Relaxed surfaces of LiInS2 (I-42d)

Miller indices refer to the conventional cell with roughly a = 5.8 Å, c = 11.1 Å. A slab's termination, or an adsorbate's site, needn't be the most stable one. Unless it was free, the lattice is the bulk crystal's, which may come from another functional.

A (110) slab with H added as an adsorbate (1 H, 4 In, 4 Li and 8 S atoms, net moment 1 μB), relaxed in RPBE with the first 8 atoms held:
17
Lattice="7.0558 0 0 -2.2185 6.6979 0 0 0 20.5505" pbc="T T F"
S 3.63 2.528 5.714
S -1.007 5.82 5.925
Li 5.797 3.36 6.221
In 3.336 0.296 6.409
Li 2.508 3.3 7.751
S 0.129 2.443 7.998
In -2.187 6.625 7.982
S 2.504 5.769 8.077
S 3.618 2.407 9.963
In -1.062 3.238 10.096
S -1.022 5.785 10.075
Li 1.328 6.627 10.115
Li 6.959 0.131 11.835
S 2.621 5.681 12.06
S -0.024 2.483 12.238
In 2.485 3.028 12.201
H 1.978 6.011 13.201

A (110) slab with H added as an adsorbate (1 H, 4 In, 4 Li and 8 S atoms, net moment 1 μB), relaxed in RPBE with the first 8 atoms held:
17
Lattice="7.0558 0 0 -2.2185 6.6979 0 0 0 20.5505" pbc="T T F"
S 3.63 2.528 5.714
S -1.007 5.82 5.925
Li 5.797 3.36 6.221
In 3.336 0.296 6.409
Li 2.508 3.3 7.751
S 0.129 2.443 7.998
In -2.187 6.625 7.982
S 2.504 5.769 8.077
In 5.852 3.29 9.94
S 3.551 2.423 10.004
S -1.034 5.79 10.088
Li 1.413 6.581 10.315
Li 4.504 6.602 11.832
S 0.171 2.341 11.943
In 2.747 3.509 12.302
S 2.382 5.92 12.434
H -0.551 2.872 12.958

A (110) slab (4 In, 4 Li and 8 S atoms), relaxed in RPBE with the first 8 atoms held:
16
Lattice="7.0558 0 0 -2.2185 6.6979 0 0 0 20.5505" pbc="T T F"
S 3.63 2.528 5.714
S -1.007 5.82 5.925
Li 5.797 3.36 6.221
In 3.336 0.296 6.409
Li 2.508 3.3 7.751
S 0.129 2.443 7.998
In -2.187 6.625 7.982
S 2.504 5.769 8.077
S 3.618 2.43 9.978
In -1.073 3.283 10.067
S -0.97 5.795 10.05
Li 1.402 6.658 10.288
In 2.231 3.66 11.64
Li 6.926 0.019 11.831
S 0.108 2.485 12.127
S 2.526 5.892 12.334
